Relaxed surfaces of Sc2AsSb (R-3m)

Miller indices refer to the conventional cell with roughly a = 4.0 Å, c = 19.7 Å. A slab's termination, or an adsorbate's site, needn't be the most stable one. Unless it was free, the lattice is the bulk crystal's, which may come from another functional.

A (10-14) slab (5 As, 5 Sb and 10 Sc atoms), relaxed in r2SCAN:
20
Lattice="3.992 0 0 0 8.071 0 0 0 26.4069" pbc="T T F"
Sb 1.996 2.03 7.322
As 1.996 6.087 7.509
Sc 0 4.186 7.599
Sc 0 7.978 7.696
Sc 1.996 6.159 10.285
As 0 0.004 10.369
Sc 1.996 1.906 10.388
Sb 0 4.022 10.403
Sc 0 0.076 13.112
As 1.996 1.974 13.203
Sb 1.996 6.01 13.203
Sc 0 3.873 13.295
Sc 1.996 2.043 16.018
As 0 3.945 16.038
Sb 0 7.998 16.004
Sc 1.996 5.861 16.122
Sc 0 4.042 18.711
Sc 0 7.834 18.808
As 1.996 5.933 18.898
Sb 1.996 1.919 19.085
